Relaxed structures from a DFT study of the bcc Mo(110) / 4 atomic planes of hcp Ti(0001) / bcc Mo(110) junction

They can include metastable forms and reference structures, such as a clean host or a free molecule. Learned potentials proposed many of the starting structures, and made any amorphous part.

The stack (Mo150Ti56), relaxed in r2SCAN under constraints:
206
Lattice="7.7343 0 0 0 13.5799 0 0 0 43" pbc="T T F"
Mo 3.867 0 6.5
Mo 6.445 0.905 6.5
Mo 1.289 1.811 6.5
Mo 3.867 2.716 6.5
Mo 6.445 3.621 6.5
Mo 1.289 4.527 6.5
Mo 3.867 5.432 6.5
Mo 6.445 6.337 6.5
Mo 1.289 7.243 6.5
Mo 3.867 8.148 6.5
Mo 6.445 9.053 6.5
Mo 1.289 9.959 6.5
Mo 3.867 10.864 6.5
Mo 6.445 11.769 6.5
Mo 1.289 12.675 6.5
Mo 0 0 8.731
Mo 2.578 0.905 8.731
Mo 5.156 1.811 8.731
Mo 0 2.716 8.731
Mo 2.578 3.621 8.731
Mo 5.156 4.527 8.731
Mo 0 5.432 8.731
Mo 2.578 6.337 8.731
Mo 5.156 7.243 8.731
Mo 0 8.148 8.731
Mo 2.578 9.053 8.731
Mo 5.156 9.959 8.731
Mo 0 10.864 8.731
Mo 2.578 11.769 8.731
Mo 5.156 12.675 8.731
Mo 6.452 0.902 10.973
Mo 1.293 1.805 10.969
Mo 3.868 2.708 10.962
Mo 6.443 3.612 10.957
Mo 1.286 4.519 10.954
Mo 3.867 5.431 10.953
Mo 6.447 6.341 10.951
Mo 1.289 7.25 10.953
Mo 3.863 8.155 10.959
Mo 6.438 9.06 10.965
Mo 1.282 9.965 10.969
Mo 3.863 10.87 10.971
Mo 6.444 11.774 10.974
Mo 1.291 12.676 10.975
Mo 3.872 13.578 10.975
Mo 7.73 5.429 13.145
Mo 0.01 0.003 13.224
Mo 2.592 0.908 13.215
Mo 5.174 1.815 13.205
Mo 0.024 2.724 13.193
Mo 2.6 3.63 13.172
Mo 5.168 4.531 13.152
Mo 2.56 6.326 13.151
Mo 5.131 7.23 13.168
Mo 7.71 8.141 13.179
Mo 2.561 9.053 13.188
Mo 5.143 9.959 13.203
Mo 7.724 10.865 13.216
Mo 2.574 11.772 13.222
Mo 5.16 12.677 13.225
Mo 3.918 0.002 15.438
Mo 6.525 0.912 15.43
Mo 1.384 1.815 15.411
Mo 3.952 2.707 15.38
Mo 6.502 3.615 15.385
Mo 1.314 4.528 15.404
Mo 3.862 5.435 15.403
Mo 6.415 6.34 15.383
Mo 1.228 7.252 15.353
Mo 3.78 8.152 15.359
Mo 6.351 9.044 15.393
Mo 1.209 9.947 15.412
Mo 3.815 10.855 15.426
Mo 6.426 11.763 15.436
Mo 1.306 12.673 15.44
Ti 4.454 6.962 17.649
Ti 7.251 7.939 17.63
Ti 2.236 8.9 17.639
Ti 0.142 0.062 17.689
Ti 2.838 1.017 17.691
Ti 5.551 1.974 17.686
Ti 0.569 2.93 17.691
Ti 3.409 3.902 17.708
Ti 1.548 5.951 17.717
Ti 4.924 9.846 17.661
Ti 7.601 10.794 17.673
Ti 2.534 11.747 17.679
Ti 5.199 12.696 17.684
Ti 6.344 4.912 17.751
Ti 7.454 6.313 19.947
Ti 2.565 7.31 19.935
Ti 5.36 8.263 19.94
Ti 6.288 0.469 20.013
Ti 1.288 1.42 20.019
Ti 4.031 2.372 20.032
Ti 6.781 3.31 20.038
Ti 1.813 4.285 20
Ti 4.608 5.295 19.963
Ti 0.388 9.225 19.956
Ti 3.125 10.204 19.975
Ti 5.858 11.17 19.989
Ti 0.848 12.134 20.003
Ti 3.567 13.095 20.013
Ti 6.489 5.026 22.32
Ti 1.523 6.005 22.28
Ti 4.275 6.943 22.284
Ti 7.017 7.894 22.298
Ti 2.019 8.846 22.304
Ti 4.74 9.799 22.304
Ti 7.459 10.76 22.313
Ti 2.448 11.724 22.327
Ti 5.181 12.689 22.341
Ti 0.183 0.088 22.36
Ti 2.942 1.052 22.376
Ti 5.736 2.003 22.382
Ti 0.844 2.997 22.372
Ti 3.693 4.016 22.355
Ti 6.744 3.358 24.606
Ti 1.949 4.398 24.565
Ti 4.886 5.41 24.607
Ti 7.733 6.384 24.626
Ti 2.755 7.341 24.631
Ti 5.469 8.298 24.626
Ti 0.433 9.252 24.628
Ti 3.111 10.199 24.633
Ti 5.777 11.148 24.638
Ti 0.708 12.101 24.644
Ti 6.072 0.415 24.677
Ti 1.054 1.375 24.688
Ti 3.845 2.352 24.67
Ti 3.386 13.049 24.655
Mo 1.965 0.275 26.922
Mo 1.902 2.978 26.936
Mo 4.455 3.883 26.915
Mo 7.003 4.79 26.912
Mo 1.816 5.703 26.93
Mo 4.365 6.612 26.938
Mo 6.931 7.504 26.908
Mo 1.789 8.406 26.888
Mo 4.396 9.316 26.88
Mo 7.008 10.225 26.877
Mo 1.887 11.135 26.881
Mo 4.499 12.044 26.89
Mo 7.105 12.951 26.904
Mo 4.537 1.167 26.955
Mo 7.09 2.066 26.966
Mo 5.753 0.265 29.128
Mo 0.604 1.176 29.137
Mo 3.184 2.088 29.147
Mo 5.715 5.689 29.147
Mo 0.557 6.593 29.124
Mo 3.14 7.503 29.113
Mo 5.723 8.41 29.102
Mo 0.57 9.315 29.093
Mo 3.155 10.221 29.092
Mo 5.74 11.126 29.095
Mo 0.59 12.032 29.101
Mo 3.172 12.938 29.113
Mo 5.756 2.992 29.164
Mo 0.586 3.89 29.171
Mo 3.148 4.787 29.166
Mo 7.021 7.512 31.347
Mo 1.862 8.415 31.343
Mo 4.442 9.318 31.342
Mo 7.023 10.221 31.341
Mo 1.869 11.123 31.342
Mo 4.451 12.026 31.345
Mo 7.032 12.932 31.347
Mo 1.876 0.257 31.351
Mo 4.451 1.162 31.357
Mo 7.025 2.067 31.363
Mo 1.867 2.975 31.365
Mo 4.446 3.886 31.363
Mo 7.028 4.797 31.363
Mo 1.871 5.705 31.36
Mo 4.447 6.609 31.354
Mo 5.735 0.262 33.585
Mo 0.578 1.168 33.585
Mo 3.156 2.073 33.585
Mo 5.735 2.978 33.585
Mo 0.578 3.884 33.585
Mo 3.156 4.789 33.585
Mo 5.735 5.694 33.585
Mo 0.578 6.6 33.585
Mo 3.156 7.505 33.585
Mo 5.735 8.41 33.585
Mo 0.578 9.316 33.585
Mo 3.156 10.221 33.585
Mo 5.735 11.126 33.585
Mo 0.578 12.032 33.585
Mo 3.156 12.937 33.585
Mo 1.867 0.262 35.816
Mo 4.445 1.168 35.816
Mo 7.024 2.073 35.816
Mo 1.867 2.978 35.816
Mo 4.445 3.884 35.816
Mo 7.024 4.789 35.816
Mo 1.867 5.694 35.816
Mo 4.445 6.6 35.816
Mo 7.024 7.505 35.816
Mo 1.867 8.41 35.816
Mo 4.445 9.316 35.816
Mo 7.024 10.221 35.816
Mo 1.867 11.126 35.816
Mo 4.445 12.032 35.816
Mo 7.024 12.937 35.816

The stack (Mo150Ti56), relaxed in r2SCAN under constraints:
206
Lattice="7.7343 0 0 0 13.5799 0 0 0 43" pbc="T T F"
Mo 3.867 0 6.5
Mo 6.445 0.905 6.5
Mo 1.289 1.811 6.5
Mo 3.867 2.716 6.5
Mo 6.445 3.621 6.5
Mo 1.289 4.527 6.5
Mo 3.867 5.432 6.5
Mo 6.445 6.337 6.5
Mo 1.289 7.243 6.5
Mo 3.867 8.148 6.5
Mo 6.445 9.053 6.5
Mo 1.289 9.959 6.5
Mo 3.867 10.864 6.5
Mo 6.445 11.769 6.5
Mo 1.289 12.675 6.5
Mo 0 0 8.731
Mo 2.578 0.905 8.731
Mo 5.156 1.811 8.731
Mo 0 2.716 8.731
Mo 2.578 3.621 8.731
Mo 5.156 4.527 8.731
Mo 0 5.432 8.731
Mo 2.578 6.337 8.731
Mo 5.156 7.243 8.731
Mo 0 8.148 8.731
Mo 2.578 9.053 8.731
Mo 5.156 9.959 8.731
Mo 0 10.864 8.731
Mo 2.578 11.769 8.731
Mo 5.156 12.675 8.731
Mo 3.862 0.006 10.969
Mo 6.438 0.909 10.972
Mo 1.285 1.813 10.974
Mo 3.866 2.716 10.975
Mo 6.447 3.617 10.974
Mo 1.294 4.521 10.972
Mo 3.874 5.426 10.969
Mo 6.451 6.33 10.965
Mo 1.291 7.234 10.958
Mo 3.865 8.14 10.953
Mo 6.442 9.048 10.952
Mo 1.289 9.959 10.953
Mo 3.869 10.871 10.953
Mo 6.446 11.778 10.957
Mo 1.287 12.682 10.963
Mo 2.591 9.059 13.149
Mo 5.154 9.955 13.145
Mo 2.566 0.904 13.214
Mo 5.149 1.81 13.223
Mo -0.001 2.716 13.224
Mo 2.585 3.621 13.222
Mo 5.168 4.527 13.217
Mo 0.014 5.432 13.204
Mo 2.596 6.338 13.19
Mo 5.18 7.249 13.182
Mo 0.022 8.158 13.167
Mo 7.718 10.854 13.153
Mo 2.554 11.758 13.173
Mo 5.134 12.666 13.191
Mo 7.718 13.577 13.202
Mo 6.367 0.902 15.425
Mo 1.241 1.813 15.435
Mo 3.855 2.722 15.439
Mo 6.469 3.632 15.438
Mo 1.346 4.538 15.43
Mo 3.95 5.444 15.419
Mo 6.541 6.342 15.398
Mo 1.374 7.231 15.364
Mo 3.925 8.133 15.367
Mo 6.474 9.042 15.393
Mo 1.289 9.948 15.402
Mo 3.836 10.858 15.392
Mo 6.38 11.774 15.368
Mo 1.197 12.678 15.374
Mo 3.77 13.574 15.406
Ti 2.34 0.815 17.673
Ti 5.024 1.767 17.679
Ti 7.694 2.716 17.683
Ti 2.627 3.664 17.687
Ti 5.303 4.611 17.69
Ti 0.256 5.553 17.685
Ti 2.958 6.497 17.667
Ti 5.699 7.46 17.661
Ti 0.792 8.437 17.674
Ti 3.714 9.459 17.73
Ti 6.649 10.5 17.724
Ti 1.829 11.508 17.675
Ti 4.639 12.483 17.656
Ti 7.374 13.44 17.658
Ti 0.647 10.125 19.947
Ti 3.865 0.393 19.994
Ti 6.588 1.347 19.996
Ti 1.571 2.306 20.002
Ti 4.299 3.276 20.009
Ti 7.037 4.245 20.015
Ti 2.06 5.216 20.006
Ti 4.835 6.192 19.991
Ti 7.631 7.159 19.976
Ti 2.717 8.129 19.964
Ti 5.561 9.124 19.955
Ti 3.414 11.12 19.967
Ti 6.149 12.082 19.985
Ti 1.142 13.02 19.988
Ti 2.14 0.757 22.323
Ti 4.865 1.712 22.326
Ti 7.587 2.66 22.331
Ti 2.581 3.599 22.336
Ti 1.12 8.528 22.336
Ti 3.91 9.5 22.323
Ti 6.682 10.475 22.308
Ti 1.698 11.443 22.304
Ti 4.432 12.414 22.312
Ti 7.156 13.382 22.318
Ti 5.322 4.578 22.36
Ti 0.373 5.574 22.371
Ti 3.206 6.575 22.361
Ti 6.043 7.56 22.352
Ti 3.692 0.337 24.641
Ti 6.381 1.29 24.65
Ti 6.948 4.188 24.631
Ti 2.144 5.207 24.582
Ti 5.083 6.254 24.609
Ti 5.768 9.186 24.645
Ti 0.73 10.127 24.63
Ti 3.414 11.071 24.629
Ti 6.086 12.019 24.633
Ti 1.018 12.967 24.636
Ti 1.354 2.244 24.664
Ti 4.107 3.206 24.658
Ti 0.247 7.256 24.651
Ti 3.042 8.231 24.658
Mo 7.455 0.278 26.886
Mo 2.327 1.189 26.898
Mo 4.918 2.094 26.921
Mo 2.296 3.899 26.943
Mo 4.84 4.814 26.922
Mo 7.388 5.722 26.916
Mo 2.205 6.628 26.932
Mo 7.307 8.434 26.944
Mo 2.147 9.324 26.912
Mo 4.743 10.227 26.895
Mo 7.35 11.132 26.885
Mo 2.228 12.039 26.879
Mo 4.843 12.949 26.88
Mo 7.483 2.989 26.951
Mo 4.752 7.538 26.959
Mo 3.539 0.279 29.097
Mo 6.121 1.185 29.108
Mo 0.97 2.093 29.119
Mo 3.554 3.003 29.131
Mo 0.929 7.511 29.145
Mo 3.508 8.421 29.134
Mo 6.092 9.331 29.124
Mo 0.938 10.236 29.109
Mo 3.519 11.142 29.099
Mo 6.104 12.047 29.095
Mo 0.955 12.953 29.094
Mo 6.131 3.91 29.152
Mo 0.965 4.813 29.169
Mo 3.527 5.71 29.173
Mo 6.092 6.607 29.164
Mo 7.402 0.274 31.344
Mo 2.248 1.177 31.346
Mo 4.812 10.241 31.347
Mo 7.393 11.146 31.345
Mo 2.24 12.048 31.343
Mo 4.82 12.95 31.343
Mo 4.823 2.081 31.35
Mo 7.398 2.985 31.357
Mo 2.24 3.889 31.362
Mo 4.817 4.798 31.364
Mo 7.399 5.71 31.364
Mo 2.244 6.62 31.366
Mo 4.819 7.527 31.363
Mo 7.394 8.432 31.357
Mo 2.234 9.336 31.351
Mo 3.53 0.275 33.586
Mo 6.108 1.18 33.586
Mo 0.952 2.085 33.586
Mo 3.53 2.991 33.586
Mo 6.108 3.896 33.586
Mo 0.952 4.801 33.586
Mo 3.53 5.706 33.586
Mo 6.108 6.612 33.586
Mo 0.952 7.517 33.586
Mo 3.53 8.422 33.586
Mo 6.108 9.328 33.586
Mo 0.952 10.233 33.586
Mo 3.53 11.138 33.586
Mo 6.108 12.044 33.586
Mo 0.952 12.949 33.586
Mo 7.397 0.275 35.817
Mo 2.241 1.18 35.817
Mo 4.819 2.085 35.817
Mo 7.397 2.991 35.817
Mo 2.241 3.896 35.817
Mo 4.819 4.801 35.817
Mo 7.397 5.706 35.817
Mo 2.241 6.612 35.817
Mo 4.819 7.517 35.817
Mo 7.397 8.422 35.817
Mo 2.241 9.328 35.817
Mo 4.819 10.233 35.817
Mo 7.397 11.138 35.817
Mo 2.241 12.044 35.817
Mo 4.819 12.949 35.817

The stack (Mo150Ti56), relaxed in r2SCAN under constraints:
206
Lattice="7.7343 0 0 0 13.5799 0 0 0 43" pbc="T T F"
Mo 3.867 0 6.5
Mo 6.445 0.905 6.5
Mo 1.289 1.811 6.5
Mo 3.867 2.716 6.5
Mo 6.445 3.621 6.5
Mo 1.289 4.527 6.5
Mo 3.867 5.432 6.5
Mo 6.445 6.337 6.5
Mo 1.289 7.243 6.5
Mo 3.867 8.148 6.5
Mo 6.445 9.053 6.5
Mo 1.289 9.959 6.5
Mo 3.867 10.864 6.5
Mo 6.445 11.769 6.5
Mo 1.289 12.675 6.5
Mo 0 0 8.731
Mo 2.578 0.905 8.731
Mo 5.156 1.811 8.731
Mo 0 2.716 8.731
Mo 2.578 3.621 8.731
Mo 5.156 4.527 8.731
Mo 0 5.432 8.731
Mo 2.578 6.337 8.731
Mo 5.156 7.243 8.731
Mo 0 8.148 8.731
Mo 2.578 9.053 8.731
Mo 5.156 9.959 8.731
Mo 0 10.864 8.731
Mo 2.578 11.769 8.731
Mo 5.156 12.675 8.731
Mo 6.449 0.898 10.96
Mo 1.289 1.802 10.955
Mo 3.864 2.71 10.953
Mo 6.443 3.62 10.954
Mo 1.291 4.531 10.954
Mo 3.869 5.439 10.956
Mo 6.445 6.344 10.961
Mo 1.286 7.247 10.967
Mo 3.861 8.151 10.971
Mo 6.441 9.054 10.972
Mo 1.288 9.958 10.973
Mo 3.869 10.86 10.974
Mo 6.45 11.763 10.971
Mo 1.296 12.668 10.969
Mo 3.874 13.573 10.966
Mo 2.58 3.622 13.148
Mo 0.016 -0.001 13.192
Mo 2.6 0.91 13.184
Mo 5.179 1.82 13.173
Mo 0.016 2.723 13.155
Mo 5.143 4.519 13.153
Mo 7.713 5.421 13.17
Mo 2.555 6.328 13.189
Mo 5.139 7.237 13.2
Mo 7.723 8.145 13.21
Mo 2.57 9.05 13.22
Mo 5.154 9.957 13.222
Mo 0.005 10.862 13.22
Mo 2.589 11.768 13.216
Mo 5.17 12.674 13.206
Mo 3.959 0.009 15.403
Mo 6.535 0.9 15.373
Mo 1.357 1.794 15.362
Mo 3.905 2.704 15.391
Mo 6.461 3.609 15.405
Mo 1.276 4.514 15.4
Mo 3.821 5.428 15.379
Mo 6.368 6.34 15.37
Mo 1.2 7.234 15.398
Mo 3.791 8.139 15.419
Mo 6.396 9.051 15.428
Mo 1.273 9.961 15.432
Mo 3.885 10.871 15.432
Mo 6.494 11.779 15.425
Mo 1.364 12.685 15.416
Ti 0.321 0.158 17.669
Ti 3.051 1.111 17.664
Ti 5.85 2.07 17.672
Ti 1.019 3.066 17.724
Ti 6.912 5.148 17.695
Ti 2.027 6.129 17.667
Ti 4.782 7.084 17.66
Ti 7.492 8.041 17.67
Ti 2.443 8.997 17.673
Ti 5.112 9.947 17.672
Ti 0.038 10.895 17.672
Ti 2.698 11.842 17.675
Ti 5.367 12.787 17.675
Ti 3.968 4.119 17.752
Ti 4.969 0.789 19.985
Ti 0.062 1.774 20.008
Ti 2.921 2.772 20.017
Ti 5.757 3.765 19.983
Ti 0.814 4.755 19.986
Ti 3.568 5.728 20.01
Ti 6.305 6.668 20.015
Ti 1.297 7.615 20.016
Ti 4.018 8.571 20.006
Ti 6.727 9.531 20.005
Ti 1.703 10.492 20.013
Ti 4.426 11.455 20.017
Ti 7.164 12.416 20
Ti 2.18 13.393 19.982
Ti 5.247 5.358 22.349
Ti 0.654 9.166 22.348
Ti 3.378 10.125 22.349
Ti 6.674 0.417 22.378
Ti 1.782 1.388 22.38
Ti 4.677 2.42 22.38
Ti 7.492 3.44 22.383
Ti 2.505 4.433 22.361
Ti 0.247 6.295 22.353
Ti 2.973 7.258 22.359
Ti 5.681 8.21 22.352
Ti 6.117 11.094 22.35
Ti 1.126 12.078 22.36
Ti 3.879 13.059 22.371
Ti 2.824 2.769 24.593
Ti 5.779 3.808 24.632
Ti 4.757 0.756 24.699
Ti 7.608 1.733 24.665
Ti 0.946 4.805 24.684
Ti 3.736 5.774 24.701
Ti 6.458 6.729 24.694
Ti 1.42 7.684 24.686
Ti 4.1 8.634 24.688
Ti 6.761 9.579 24.687
Ti 1.686 10.529 24.683
Ti 4.357 11.479 24.682
Ti 7.039 12.42 24.694
Ti 2.006 13.367 24.71
Mo 0.319 3.232 26.944
Mo 2.816 6.854 26.94
Mo 5.418 7.764 26.927
Mo 0.293 8.675 26.919
Mo 2.906 9.585 26.917
Mo 5.518 10.496 26.921
Mo 0.394 11.403 26.93
Mo 2.996 12.31 26.942
Mo 0.407 0.517 26.996
Mo 2.954 1.425 26.979
Mo 5.505 2.328 26.953
Mo 2.869 4.14 26.958
Mo 5.415 5.058 26.984
Mo 0.237 5.957 26.969
Mo 5.58 13.207 26.965
Mo 6.759 6.861 29.148
Mo 1.607 7.767 29.137
Mo 4.189 8.673 29.131
Mo 6.775 9.58 29.131
Mo 1.626 10.485 29.133
Mo 4.209 11.392 29.14
Mo 4.221 0.536 29.173
Mo 6.796 1.443 29.19
Mo 1.629 2.343 29.205
Mo 4.19 3.238 29.205
Mo 6.755 4.138 29.194
Mo 1.593 5.042 29.172
Mo 4.174 5.95 29.157
Mo 6.788 12.296 29.154
Mo 1.638 13.204 29.166
Mo 0.33 0.519 31.396
Mo 2.905 1.425 31.399
Mo 5.483 2.334 31.399
Mo 0.33 3.245 31.398
Mo 2.909 4.155 31.398
Mo 5.486 5.061 31.394
Mo 0.326 5.965 31.388
Mo 2.901 6.869 31.382
Mo 5.479 7.772 31.38
Mo 0.326 8.676 31.378
Mo 2.907 9.579 31.378
Mo 5.488 10.481 31.38
Mo 0.335 11.385 31.382
Mo 2.915 12.29 31.384
Mo 5.49 13.195 31.389
Mo 4.196 0.527 33.621
Mo 6.774 1.432 33.621
Mo 1.618 2.337 33.621
Mo 4.196 3.243 33.621
Mo 6.774 4.148 33.621
Mo 1.618 5.053 33.621
Mo 4.196 5.959 33.621
Mo 6.774 6.864 33.621
Mo 1.618 7.769 33.621
Mo 4.196 8.675 33.621
Mo 6.774 9.58 33.621
Mo 1.618 10.485 33.621
Mo 4.196 11.391 33.621
Mo 6.774 12.296 33.621
Mo 1.618 13.201 33.621
Mo 0.329 0.527 35.851
Mo 2.907 1.432 35.851
Mo 5.485 2.337 35.851
Mo 0.329 3.243 35.851
Mo 2.907 4.148 35.851
Mo 5.485 5.053 35.851
Mo 0.329 5.959 35.851
Mo 2.907 6.864 35.851
Mo 5.485 7.769 35.851
Mo 0.329 8.675 35.851
Mo 2.907 9.58 35.851
Mo 5.485 10.485 35.851
Mo 0.329 11.391 35.851
Mo 2.907 12.296 35.851
Mo 5.485 13.201 35.851

One of the parted halves (Mo75Ti56), relaxed in r2SCAN with the first 30 atoms held:
131
Lattice="7.7343 0 0 0 13.5799 0 0 0 43" pbc="T T F"
Mo 3.867 0 6.5
Mo 6.445 0.905 6.5
Mo 1.289 1.811 6.5
Mo 3.867 2.716 6.5
Mo 6.445 3.621 6.5
Mo 1.289 4.527 6.5
Mo 3.867 5.432 6.5
Mo 6.445 6.337 6.5
Mo 1.289 7.243 6.5
Mo 3.867 8.148 6.5
Mo 6.445 9.053 6.5
Mo 1.289 9.959 6.5
Mo 3.867 10.864 6.5
Mo 6.445 11.769 6.5
Mo 1.289 12.675 6.5
Mo 0 0 8.731
Mo 2.578 0.905 8.731
Mo 5.156 1.811 8.731
Mo 0 2.716 8.731
Mo 2.578 3.621 8.731
Mo 5.156 4.527 8.731
Mo 0 5.432 8.731
Mo 2.578 6.337 8.731
Mo 5.156 7.243 8.731
Mo 0 8.148 8.731
Mo 2.578 9.053 8.731
Mo 5.156 9.959 8.731
Mo 0 10.864 8.731
Mo 2.578 11.769 8.731
Mo 5.156 12.675 8.731
Mo 6.453 0.901 10.972
Mo 1.294 1.805 10.968
Mo 3.869 2.708 10.962
Mo 6.444 3.612 10.956
Mo 1.287 4.52 10.954
Mo 3.868 5.432 10.953
Mo 6.448 6.343 10.952
Mo 1.29 7.251 10.954
Mo 3.864 8.156 10.959
Mo 6.439 9.06 10.965
Mo 1.282 9.965 10.969
Mo 3.863 10.87 10.972
Mo 6.445 11.773 10.974
Mo 1.291 12.675 10.975
Mo 3.873 13.578 10.974
Mo 7.732 5.431 13.146
Mo 0.01 0.001 13.222
Mo 2.592 0.906 13.213
Mo 5.174 1.814 13.202
Mo 0.024 2.724 13.19
Mo 2.601 3.63 13.17
Mo 5.17 4.533 13.152
Mo 2.562 6.329 13.153
Mo 5.134 7.232 13.17
Mo 7.713 8.143 13.181
Mo 2.564 9.054 13.191
Mo 5.145 9.959 13.205
Mo 7.726 10.865 13.217
Mo 2.576 11.771 13.222
Mo 5.161 12.675 13.224
Mo 3.919 0 15.436
Mo 6.525 0.909 15.426
Mo 1.383 1.812 15.404
Mo 3.951 2.707 15.373
Mo 6.5 3.617 15.379
Mo 1.312 4.532 15.399
Mo 3.859 5.44 15.4
Mo 6.412 6.345 15.384
Mo 1.228 7.256 15.357
Mo 3.783 8.157 15.365
Mo 6.354 9.048 15.398
Mo 1.213 9.951 15.417
Mo 3.819 10.857 15.43
Mo 6.43 11.763 15.439
Mo 1.308 12.672 15.441
Ti 7.251 7.942 17.638
Ti 2.239 8.904 17.65
Ti 0.144 0.061 17.694
Ti 2.838 1.012 17.688
Ti 5.548 1.966 17.668
Ti 0.566 2.921 17.666
Ti 3.407 3.9 17.688
Ti 6.347 4.921 17.744
Ti 1.551 5.964 17.718
Ti 4.452 6.968 17.654
Ti 4.928 9.849 17.676
Ti 7.606 10.795 17.687
Ti 2.54 11.745 17.689
Ti 5.203 12.695 17.691
Ti 4.574 5.288 19.93
Ti 7.426 6.31 19.934
Ti 2.545 7.309 19.933
Ti 5.35 8.261 19.938
Ti 6.303 0.476 20
Ti 1.305 1.433 19.998
Ti 4.045 2.378 19.995
Ti 6.784 3.303 19.986
Ti 1.792 4.275 19.952
Ti 0.384 9.226 19.954
Ti 3.13 10.206 19.977
Ti 5.875 11.176 19.993
Ti 0.872 12.135 20.001
Ti 3.588 13.096 20.005
Ti 6.37 4.954 22.329
Ti 1.446 5.933 22.316
Ti 4.234 6.924 22.326
Ti 6.993 7.903 22.344
Ti 0.284 0.114 22.396
Ti 3.04 1.077 22.397
Ti 5.8 2.045 22.401
Ti 0.828 3.031 22.387
Ti 3.59 3.995 22.359
Ti 2.012 8.865 22.357
Ti 4.768 9.826 22.367
Ti 7.52 10.795 22.385
Ti 2.53 11.763 22.4
Ti 5.273 12.725 22.404
Ti 1.362 1.439 24.547
Ti 4.116 2.413 24.542
Ti 6.878 3.383 24.538
Ti 1.917 4.35 24.525
Ti 4.695 5.304 24.489
Ti 7.477 6.258 24.454
Ti 2.521 7.23 24.466
Ti 5.296 8.212 24.497
Ti 0.327 9.187 24.518
Ti 3.086 10.156 24.525
Ti 5.835 11.125 24.538
Ti 0.848 12.108 24.55
Ti 6.349 0.464 24.562
Ti 3.598 13.081 24.563

One of the parted halves (Mo75Ti56, net moment 15.3 μB), relaxed in r2SCAN with the first 30 atoms held:
131
Lattice="7.7343 0 0 0 13.5799 0 0 0 43" pbc="T T F"
Mo 3.867 0 6.5
Mo 6.445 0.905 6.5
Mo 1.289 1.811 6.5
Mo 3.867 2.716 6.5
Mo 6.445 3.621 6.5
Mo 1.289 4.527 6.5
Mo 3.867 5.432 6.5
Mo 6.445 6.337 6.5
Mo 1.289 7.243 6.5
Mo 3.867 8.148 6.5
Mo 6.445 9.053 6.5
Mo 1.289 9.959 6.5
Mo 3.867 10.864 6.5
Mo 6.445 11.769 6.5
Mo 1.289 12.675 6.5
Mo 0 0 8.731
Mo 2.578 0.905 8.731
Mo 5.156 1.811 8.731
Mo 0 2.716 8.731
Mo 2.578 3.621 8.731
Mo 5.156 4.527 8.731
Mo 0 5.432 8.731
Mo 2.578 6.337 8.731
Mo 5.156 7.243 8.731
Mo 0 8.148 8.731
Mo 2.578 9.053 8.731
Mo 5.156 9.959 8.731
Mo 0 10.864 8.731
Mo 2.578 11.769 8.731
Mo 5.156 12.675 8.731
Mo 6.452 0.9 10.971
Mo 1.293 1.804 10.967
Mo 3.868 2.707 10.96
Mo 6.444 3.612 10.956
Mo 1.287 4.521 10.953
Mo 3.869 5.433 10.953
Mo 6.448 6.343 10.952
Mo 1.289 7.25 10.954
Mo 3.863 8.155 10.96
Mo 6.438 9.06 10.966
Mo 1.283 9.965 10.969
Mo 3.864 10.87 10.972
Mo 6.445 11.772 10.974
Mo 1.292 12.674 10.975
Mo 3.873 13.577 10.974
Mo 5.167 4.531 13.149
Mo 7.729 5.429 13.146
Mo 0.011 0.001 13.221
Mo 2.592 0.906 13.211
Mo 5.175 1.814 13.2
Mo 0.024 2.724 13.187
Mo 2.599 3.629 13.165
Mo 2.561 6.327 13.155
Mo 5.133 7.232 13.172
Mo 7.713 8.143 13.182
Mo 2.564 9.054 13.192
Mo 5.145 9.959 13.208
Mo 7.726 10.865 13.218
Mo 2.576 11.77 13.223
Mo 5.162 12.675 13.225
Mo 3.924 -0.001 15.435
Mo 6.529 0.908 15.423
Mo 1.383 1.809 15.398
Mo 3.947 2.705 15.371
Mo 6.494 3.617 15.382
Mo 1.306 4.53 15.399
Mo 3.854 5.438 15.398
Mo 6.408 6.345 15.379
Mo 1.223 7.256 15.353
Mo 3.78 8.152 15.37
Mo 6.355 9.046 15.401
Mo 1.217 9.949 15.418
Mo 3.824 10.855 15.431
Mo 6.435 11.763 15.439
Mo 1.313 12.671 15.44
Ti 7.272 7.948 17.641
Ti 0.163 0.066 17.695
Ti 2.86 1.018 17.685
Ti 5.576 1.972 17.67
Ti 0.607 2.933 17.673
Ti 3.466 3.917 17.701
Ti 6.402 4.939 17.744
Ti 1.603 5.979 17.702
Ti 4.489 6.975 17.653
Ti 2.255 8.905 17.655
Ti 4.943 9.851 17.678
Ti 7.62 10.798 17.687
Ti 2.553 11.75 17.691
Ti 5.219 12.699 17.694
Ti 1.832 4.294 19.949
Ti 4.627 5.302 19.932
Ti 7.475 6.314 19.932
Ti 2.577 7.301 19.931
Ti 5.376 8.259 19.938
Ti 6.333 0.478 19.998
Ti 1.336 1.433 19.995
Ti 4.075 2.375 19.993
Ti 6.816 3.312 19.983
Ti 0.408 9.228 19.953
Ti 3.157 10.206 19.975
Ti 5.898 11.174 19.989
Ti 0.893 12.136 19.998
Ti 3.612 13.098 20.001
Ti 1.454 5.944 22.347
Ti 0.313 0.125 22.411
Ti 3.068 1.088 22.414
Ti 5.829 2.056 22.413
Ti 0.86 3.035 22.398
Ti 3.624 4.004 22.376
Ti 6.4 4.969 22.356
Ti 4.231 6.923 22.353
Ti 6.999 7.896 22.365
Ti 2.026 8.865 22.374
Ti 4.783 9.834 22.385
Ti 7.534 10.803 22.4
Ti 2.55 11.77 22.413
Ti 5.298 12.734 22.415
Ti 4.724 5.316 24.548
Ti 7.496 6.276 24.536
Ti 2.53 7.246 24.539
Ti 6.375 0.468 24.606
Ti 1.391 1.442 24.599
Ti 4.148 2.416 24.59
Ti 6.915 3.385 24.579
Ti 1.952 4.354 24.566
Ti 5.3 8.219 24.552
Ti 0.333 9.191 24.564
Ti 3.092 10.159 24.578
Ti 5.846 11.131 24.591
Ti 0.867 12.109 24.6
Ti 3.622 13.081 24.607
